Relaxed surfaces of La3BaRu7IrB8 (P-1)

Miller indices refer to the conventional cell with roughly a = 5.7 Å, b = 6.1 Å, c = 18.9 Å, alpha = 95.3°, beta = 90.3°, gamma = 72.1°. A slab's termination, or an adsorbate's site, needn't be the most stable one. Unless it was free, the lattice is the bulk crystal's, which may come from another functional.

A (001) slab with B8Ba2La4Ru8 beyond the crystal's formula (B24Ba4Ir2La10Ru22), relaxed in r2SCAN:
62
Lattice="5.6667 0 0 1.8523 5.7742 0 0 0 45.0498" pbc="T T F"
Ba 5.241 2.727 7.852
La 2.225 0.274 9.375
B 2.525 3.597 9.544
Ru 6.867 5.138 9.566
B 5.414 1.16 10.527
Ru 4.066 2.837 10.71
Ru 1.212 2.635 10.849
B 5.533 4.295 11.069
Ru 4.085 0.348 12
B 2.728 1.976 12.186
La 3.07 5.016 12.644
La 5.898 2.768 13.774
B 4.396 0.038 14.069
Ru 3.081 1.717 14.249
B 3.472 3.512 15.268
Ru 2.116 5.185 15.398
Ru 4.962 5.001 15.528
B 1.715 0.908 15.664
Ru 2.1 2.701 16.712
B 6.469 4.362 16.88
La 4.923 1.645 17.273
Ba 3.934 5.156 18.402
B 2.432 2.424 18.805
Ir 6.754 4.059 18.967
B 5.208 0.147 19.933
Ru 3.891 1.801 20.182
Ru 1.044 1.599 20.272
B 5.415 3.244 20.472
Ru 5.794 5.087 21.415
B 2.555 0.963 21.608
La 2.962 4.073 21.906
La 5.841 1.791 23.144
B 6.248 4.901 23.442
Ru 3.009 0.777 23.635
B 3.387 2.62 24.578
Ru 2.092 4.265 24.777
Ru 4.911 4.063 24.868
B 3.595 5.717 25.117
Ir 2.049 1.805 26.083
B 6.371 3.44 26.245
Ba 4.869 0.708 26.648
La 3.88 4.219 27.777
B 2.334 1.502 28.17
Ru 1.036 3.163 28.337
B 7.088 4.956 29.385
Ru 3.841 0.864 29.522
Ru 1.02 0.679 29.651
B 5.331 2.352 29.782
Ru 5.722 4.148 30.801
B 2.555 0.051 30.981
La 2.905 3.096 31.276
La 5.732 0.848 32.406
B 6.075 3.888 32.864
Ru 4.718 5.516 33.05
B 3.27 1.569 33.981
Ru 1.924 3.229 34.2
Ru 4.737 3.028 34.339
B 3.389 4.704 34.523
Ru 1.936 0.726 35.484
B 6.278 2.267 35.506
La 6.578 5.59 35.675
Ba 3.562 3.137 37.198

A (001) slab with Ba2La2Ru2 beyond the crystal's formula (B48Ba8Ir6La20Ru44), relaxed in r2SCAN:
126
Lattice="6.064 0 0 2.6022 10.7918 0 0 0 46.199" pbc="T T F"
Ir 7.427 9.752 8.192
Ba 2.407 1.074 8.344
Ba 6.799 6.702 8.271
La 3.571 8.663 9.812
La 5.248 3.355 9.89
B 6.74 9.355 10.031
B 2.427 4.032 10.124
Ru 5.274 0.468 10.204
Ru 3.474 5.777 10.168
B 5.332 5.976 11.082
B 1.007 0.546 11.191
Ru 2.164 2.354 11.296
Ru 6.517 7.735 11.318
Ru 7.169 5.002 11.418
Ru 5.486 10.407 11.399
B 4.022 1.439 11.619
B 2.292 6.796 11.647
Ru 5.881 1.638 12.624
Ru 4.151 6.998 12.588
B 0.972 3.397 12.784
B 5.321 8.782 12.753
La 3.961 4.013 13.187
La 8.323 9.387 13.168
La 2.685 0.624 14.336
La 7.022 6.017 14.339
B 3.977 6.601 14.647
B 5.735 1.197 14.658
Ru 5.173 8.381 14.822
Ru 0.846 2.991 14.851
B 2.677 3.158 15.848
B 7.004 8.553 15.835
Ru 3.854 4.955 15.978
Ru 8.184 10.346 15.975
Ru 4.544 2.184 16.094
Ru 2.811 7.584 16.098
B 3.986 9.426 16.238
B 5.718 4.032 16.256
Ru 1.485 4.227 17.299
Ru 5.813 9.615 17.287
B 4.398 0.565 17.452
B 2.677 5.964 17.459
La 1.339 1.215 17.84
La 5.676 6.609 17.846
Ba 4.382 3.219 18.979
Ba 2.651 8.62 18.975
B 1.321 3.818 19.383
B 5.652 9.212 19.378
Ir 4.196 0.202 19.541
Ir 2.47 5.6 19.547
B 6.063 0.482 20.508
B 4.335 5.877 20.513
Ru 1.174 2.238 20.758
Ru 6.177 4.888 20.848
Ru 5.508 7.635 20.757
Ru 4.443 10.283 20.844
B 3.012 1.226 21.046
B 7.347 6.624 21.049
Ru 4.881 1.434 21.99
Ru 3.151 6.83 21.992
B 6.032 3.257 22.183
B 4.3 8.653 22.181
La 3.052 3.82 22.481
La 7.384 9.215 22.48
La 1.759 0.381 23.718
La 6.093 5.777 23.719
B 4.843 0.944 24.016
B 3.113 6.34 24.018
Ru 5.994 2.767 24.209
Ru 4.262 8.163 24.207
B 1.799 2.974 25.153
B 6.131 8.368 25.15
Ru 3.637 1.963 25.441
Ru 2.97 4.709 25.355
Ru 1.905 7.358 25.442
Ru 7.3 10.105 25.351
B 4.812 3.719 25.691
B 3.078 9.115 25.686
Ir 6.679 3.999 26.658
Ir 4.943 9.393 26.652
B 3.489 0.383 26.816
B 1.761 5.781 26.821
Ba 0.429 0.982 27.22
Ba 4.763 6.372 27.224
La 3.472 2.986 28.359
La 7.801 8.383 28.353
B 6.477 3.636 28.747
B 4.736 9.029 28.74
Ru 1.6 5.378 28.912
Ru 5.928 10.766 28.9
B 5.156 0.169 29.943
B 3.427 5.566 29.961
Ru 6.331 2.017 30.105
Ru 4.602 7.409 30.101
Ru 5.293 4.646 30.224
Ru 3.559 10.038 30.221
B 2.134 1.043 30.351
B 6.473 6.439 30.364
Ru 3.965 1.21 31.348
Ru 2.24 6.612 31.377
B 5.14 3.004 31.541
B 3.436 8.391 31.552
La 2.125 3.577 31.863
La 6.455 8.976 31.86
La 0.849 0.188 33.012
La 5.154 5.606 33.031
B 3.839 0.804 33.415
B 2.092 6.211 33.446
Ru 4.994 2.563 33.575
Ru 3.262 7.995 33.611
B 0.789 2.762 34.58
B 5.121 8.197 34.552
Ru 1.927 4.586 34.8
Ru 6.308 9.991 34.781
Ru 2.647 1.847 34.903
Ru 6.96 7.258 34.881
B 3.804 3.655 35.008
B 8.146 9.016 35.117
Ru 5.601 3.732 35.995
Ru 3.939 9.215 36.031
B 2.384 0.168 36.075
B 6.737 5.638 36.168
La 5.627 0.846 36.309
La 3.842 6.33 36.387
Ba 2.404 3.126 37.855
Ba 6.679 8.29 37.928
Ir 6.05 5.241 38.007

A (001) slab with B8Ba3Ir3La3Ru5 beyond the crystal's formula (B48Ba8Ir8La18Ru40), relaxed in r2SCAN:
122
Lattice="5.6667 0 0 -1.9622 11.5484 0 0 0 45.0735" pbc="T T F"
La -0.23 3.623 8.429
Ba 2.475 0.903 8.685
Ba 4.127 7.322 8.688
B 2.644 4.455 9.571
Ir 5.165 0.242 9.742
Ir 1.304 5.949 9.694
B -1.191 10.265 9.669
B 1.641 7.83 10.507
B -0.105 1.991 10.676
Ru 0.336 9.462 10.741
Ru 4.146 3.663 10.763
Ru 1.316 3.479 10.923
Ru 3.13 9.258 10.882
B -0.062 5.165 11.1
B 1.788 10.917 11.103
Ru 0.315 7.019 12.033
Ru 4.129 1.229 12.082
B 2.782 2.822 12.248
B -1.016 8.682 12.225
La 1.326 0.162 12.535
La 3.173 6.011 12.496
La 0.357 3.701 13.804
La 2.211 9.456 13.79
B 4.594 1.021 14.092
B 0.772 6.786 14.055
Ru 3.191 2.673 14.273
Ru -0.605 8.449 14.266
B 3.551 4.522 15.192
B -0.243 10.289 15.222
Ru 0.417 0.381 15.433
Ru 2.265 6.162 15.41
Ru 3.239 0.184 15.51
Ru -0.578 5.956 15.487
B 3.778 7.608 15.731
B 1.918 1.832 15.753
Ir 2.226 3.696 16.711
Ir -1.586 9.461 16.714
B 0.878 5.333 16.872
B 2.735 11.107 16.888
Ba 5.044 2.605 17.294
Ba 1.236 8.375 17.289
La 2.211 0.334 18.423
La 4.063 6.11 18.415
B 2.498 3.38 18.802
B -1.31 9.148 18.801
Ru 1.219 5.054 18.958
Ru 3.077 10.824 18.967
B 5.397 1.09 20.001
B 1.582 6.863 19.999
Ru 3.995 2.776 20.172
Ru 0.186 8.549 20.172
Ru 1.176 2.582 20.289
Ru 3.032 8.35 20.288
B -0.165 4.251 20.415
B 1.693 10.023 20.419
Ru 4.047 0.282 21.407
Ru 0.233 6.055 21.406
B 2.7 1.959 21.62
B -1.113 7.731 21.62
La 3.088 5.02 21.946
La -0.726 10.795 21.947
La 0.237 2.738 23.127
La 2.089 8.513 23.127
B 4.439 0.028 23.454
B 0.626 5.8 23.453
Ru 3.093 1.704 23.668
Ru -0.722 7.477 23.666
B 3.491 3.507 24.658
B -0.329 9.284 24.654
Ru 2.15 5.177 24.784
Ru -1.669 10.957 24.786
Ru -0.67 4.983 24.901
Ru 1.177 10.758 24.901
B 1.744 0.896 25.075
B 3.595 6.669 25.073
Ru 2.107 2.705 26.115
Ru 3.953 8.484 26.107
B 0.828 4.378 26.271
B 2.674 10.159 26.272
La 4.929 1.649 26.658
La 1.115 7.425 26.651
Ba 3.949 5.154 27.779
Ba 0.127 10.933 27.784
B 2.447 2.425 28.201
B -1.372 8.2 28.186
Ir 1.1 4.063 28.362
Ir 2.949 9.847 28.359
B 5.214 0.151 29.343
B 1.408 5.927 29.321
Ru 3.904 1.803 29.587
Ru 2.909 7.378 29.641
Ru 0.086 7.574 29.563
Ru 1.061 1.597 29.663
B -0.226 3.236 29.881
B 1.606 9.019 29.852
Ru 0.135 5.086 30.8
Ru 1.968 10.858 30.807
B 2.554 0.973 31.019
B 4.398 6.738 30.981
La 2.968 4.058 31.269
La -0.847 9.852 31.284
La 2 7.597 32.538
La 0.153 1.748 32.578
B 0.544 4.937 32.826
B 2.379 10.625 32.848
Ru 3.011 0.739 33.041
Ru -0.803 6.53 32.991
B 3.387 2.594 33.973
B -0.425 8.391 33.971
Ru 2.01 4.28 34.151
Ru 3.901 10.05 34.192
Ru 4.846 4.096 34.31
Ru 1.027 9.846 34.332
B 3.431 5.768 34.397
B -0.278 11.477 34.566
Ir 3.827 7.517 35.331
Ir 2.022 1.81 35.379
B 2.555 9.042 35.405
B 0.681 3.304 35.502
Ba 4.865 0.437 36.386
Ba 0.85 6.855 36.388
La 3.555 4.135 36.645
